Relaxed structures from a DFT study of an 8-layer stack of MoSe2 in AbA BcB CaC AbA BcB CaC AbA BcB stacking; sites lettered from the bottom, anions in capitals

They can include metastable forms, forms that only their symmetry keeps from distorting, and reference structures, such as a clean host or a free molecule. Many lattices were held, and may come from another functional.

A free-standing sheet (8 Mo and 16 Se atoms), relaxed in r2SCAN+rVV10:
24
Lattice="2.8598 -1.6511 0 2.8598 1.6511 0 0 0 63" pbc="T T F"
Se 0 0 6.848
Mo 1.907 0 8.509
Se 0 0 10.17
Se 1.907 0 13.423
Mo 3.813 0 15.083
Se 1.907 0 16.745
Se 3.813 0 19.99
Mo 0 0 21.65
Se 3.813 0 23.312
Se 0 0 26.556
Mo 1.907 0 28.217
Se 0 0 29.879
Se 1.907 0 33.122
Mo 3.813 0 34.782
Se 1.907 0 36.444
Se 3.813 0 39.688
Mo 0 0 41.348
Se 3.813 0 43.01
Se 0 0 46.255
Mo 1.907 0 47.915
Se 0 0 49.577
Se 1.907 0 52.832
Mo 3.813 0 54.493
Se 1.907 0 56.154

A free-standing sheet (8 Mo and 16 Se atoms), relaxed in rev-vdW-DF2:
24
Lattice="2.8525 -1.6469 0 2.8525 1.6469 0 0 0 64" pbc="T T F"
Se 0 0 7.525
Mo 1.902 0 9.203
Se 0 0 10.884
Se 1.902 0 14.035
Mo 3.803 0 15.714
Se 1.902 0 17.395
Se 3.803 0 20.548
Mo 0 0 22.227
Se 3.803 0 23.908
Se 0 0 27.063
Mo 1.902 0 28.742
Se 0 0 30.423
Se 1.902 0 33.578
Mo 3.803 0 35.257
Se 1.902 0 36.938
Se 3.803 0 40.093
Mo 0 0 41.771
Se 3.803 0 43.453
Se 0 0 46.606
Mo 1.902 0 48.284
Se 0 0 49.966
Se 1.902 0 53.117
Mo 3.803 0 54.796
Se 1.902 0 56.475

A free-standing sheet (8 Mo and 16 Se atoms), relaxed in optB86b-vdW:
24
Lattice="2.8502 -1.6456 0 2.8502 1.6456 0 0 0 64" pbc="T T F"
Se 0 0 7.466
Mo 1.9 0 9.145
Se 0 0 10.826
Se 1.9 0 13.993
Mo 3.8 0 15.672
Se 1.9 0 17.354
Se 3.8 0 20.523
Mo 0 0 22.203
Se 3.8 0 23.884
Se 0 0 27.054
Mo 1.9 0 28.734
Se 0 0 30.415
Se 1.9 0 33.586
Mo 3.8 0 35.265
Se 1.9 0 36.947
Se 3.8 0 40.117
Mo 0 0 41.796
Se 3.8 0 43.478
Se 0 0 46.646
Mo 1.9 0 48.326
Se 0 0 50.007
Se 1.9 0 53.175
Mo 3.8 0 54.855
Se 1.9 0 56.534

A free-standing sheet (8 Mo and 16 Se atoms), relaxed in LDA:
24
Lattice="2.8095 -1.6221 0 2.8095 1.6221 0 0 0 63" pbc="T T F"
Se 0 0 7.534
Mo 1.873 0 9.195
Se 0 0 10.861
Se 1.873 0 13.901
Mo 3.746 0 15.564
Se 1.873 0 17.229
Se 3.746 0 20.275
Mo 0 0 21.937
Se 3.746 0 23.603
Se 0 0 26.649
Mo 1.873 0 28.312
Se 0 0 29.977
Se 1.873 0 33.023
Mo 3.746 0 34.686
Se 1.873 0 36.351
Se 3.746 0 39.398
Mo 0 0 41.06
Se 3.746 0 42.726
Se 0 0 45.771
Mo 1.873 0 47.434
Se 0 0 49.099
Se 1.873 0 52.141
Mo 3.746 0 53.805
Se 1.873 0 55.467
